Relaxed surfaces of SeTeLa4O4 (P-3m1)

Miller indices refer to the conventional cell with roughly a = 4.2 Å, c = 14.9 Å. A slab's termination, or an adsorbate's site, needn't be the most stable one. Unless it was free, the lattice is the bulk crystal's, which may come from another functional.

A (01-12) slab (16 La, 16 O, 4 Se and 4 Te atoms), relaxed in r2SCAN:
40
Lattice="4.1246 0 0 0 16.3821 0 0 0 27.2318" pbc="T T F"
O 0 2.91 8.237
O 2.062 11.354 8.151
Te 0 6.636 8.451
La 2.062 3.961 8.719
La 0 12.395 8.689
Se 2.062 14.85 8.69
La 2.062 9.227 8.978
La 0 0.804 9.127
O 0 10.237 9.796
O 2.062 1.83 9.897
O 2.062 4.532 11.085
O 0 12.921 11.055
La 0 5.595 11.849
La 2.062 13.991 11.829
Te 2.062 8.176 11.992
Se 0 16.372 12.041
La 0 10.782 12.136
La 2.062 2.387 12.206
O 2.062 11.859 12.928
O 0 3.475 12.965
O 0 6.081 14.303
O 2.062 14.465 14.266
La 0 15.553 15.026
La 2.062 7.158 15.096
Se 2.062 1.567 15.191
Te 0 9.764 15.24
La 0 3.949 15.403
La 2.062 12.345 15.383
O 0 13.408 16.147
O 2.062 5.019 16.177
O 0 16.11 17.335
O 2.062 7.703 17.436
La 2.062 0.754 18.105
La 0 8.712 18.253
Se 0 3.09 18.542
La 2.062 5.545 18.542
La 0 13.978 18.513
Te 2.062 11.304 18.781
O 2.062 15.03 18.995
O 0 6.586 19.081

A (01-11) slab (24 La, 24 O, 6 Se and 6 Te atoms), relaxed in r2SCAN:
60
Lattice="8.2492 0 0 -2.0623 15.1689 0 0 0 26.0547" pbc="T T F"
Te 0.008 7.594 7.343
O 2.027 12.027 8.215
O 6.219 12.028 8.191
La 1.952 9.802 8.59
La 6.294 9.803 8.564
La 4.128 12.875 8.916
La -0.007 12.961 8.954
Se -0.014 0.1 9.438
Se 4.136 0.111 9.42
O 4.131 10.484 9.466
O -0.011 10.583 9.603
O 2.085 4.489 9.953
O 6.162 4.497 9.974
La 2.052 2.252 10.367
La 6.195 2.259 10.376
La 0.006 5.434 10.493
La 4.116 5.348 10.704
Te 2.075 7.989 11.227
Te 6.171 7.99 11.204
O 0.004 3.097 11.315
O 4.13 12.831 11.305
O 4.118 3.068 11.388
O -0.008 12.879 11.364
La 4.137 10.509 11.943
La -0.017 10.539 12.019
La 6.178 13.717 12.334
La 2.069 13.756 12.274
O 2.07 11.422 12.917
Se 2.051 0.842 13.027
Se 6.198 0.84 13.028
O 6.178 11.396 12.952
O 4.117 5.429 13.138
O 0.009 5.456 13.102
La 0.009 3.135 13.72
La 4.118 3.096 13.781
La 6.204 6.312 14.035
La 2.05 6.342 14.112
O 2.057 4.02 14.75
O 6.194 3.972 14.691
O 2.069 13.783 14.666
O 6.183 13.754 14.739
Te 4.112 8.862 14.828
Te 0.016 8.861 14.851
La 2.071 11.503 15.351
La 6.181 11.417 15.562
La -0.008 14.592 15.679
La 4.135 14.6 15.688
O 0.025 12.354 16.081
O 4.102 12.362 16.102
O 6.198 6.268 16.451
Se 0.014 1.582 16.616
Se 4.114 1.571 16.635
O 2.056 6.367 16.589
La 6.193 3.89 17.101
La 2.059 3.976 17.138
La -0.107 7.048 17.49
La 4.234 7.049 17.465
O 4.16 4.824 17.84
O -0.032 4.824 17.864
Te 6.178 9.257 18.712

A (01-13) slab (16 La, 16 O, 4 Se and 4 Te atoms), relaxed in r2SCAN with the first 16 atoms held:
40
Lattice="4.1246 0 0 -2.0623 18.2255 0 0 0 26.4923" pbc="T T F"
Te 2.062 8.063 11.099
O 2.062 11.826 11.307
La 0 5.502 11.488
O 2.062 14.657 12.193
La 2.062 2.364 12.297
Se 0 0 12.543
La 0 15.861 12.79
O 0 3.568 12.894
La 2.062 12.723 13.599
O 0 6.399 13.78
Te 0 10.163 13.988
O 0 13.926 14.196
La 2.062 7.602 14.377
O 0 16.758 15.082
La 0 4.465 15.186
Se 2.062 2.1 15.433
Te 0 5.875 7.854
La 2.062 8.401 8.079
O 0 2.228 8.311
O 0 9.47 8.455
La 2.062 3.332 8.63
La 0 0.301 9.547
Se 0 16.221 9.499
O 0 12.78 9.55
La 2.062 13.832 9.924
O 2.062 1.465 10.131
La 0 10.753 10.591
O 2.062 4.324 10.872
O 2.062 5.656 15.787
La 2.062 17.826 15.767
La 0 14.76 16.486
O 2.062 8.513 16.55
O 2.062 15.798 16.813
La 0 9.67 17.162
Te 2.062 12.223 17.253
O 0 0.825 17.934
La 2.062 6.611 18.018
La 2.062 1.892 18.288
O 0 7.717 18.369
Se 0 4.198 18.457
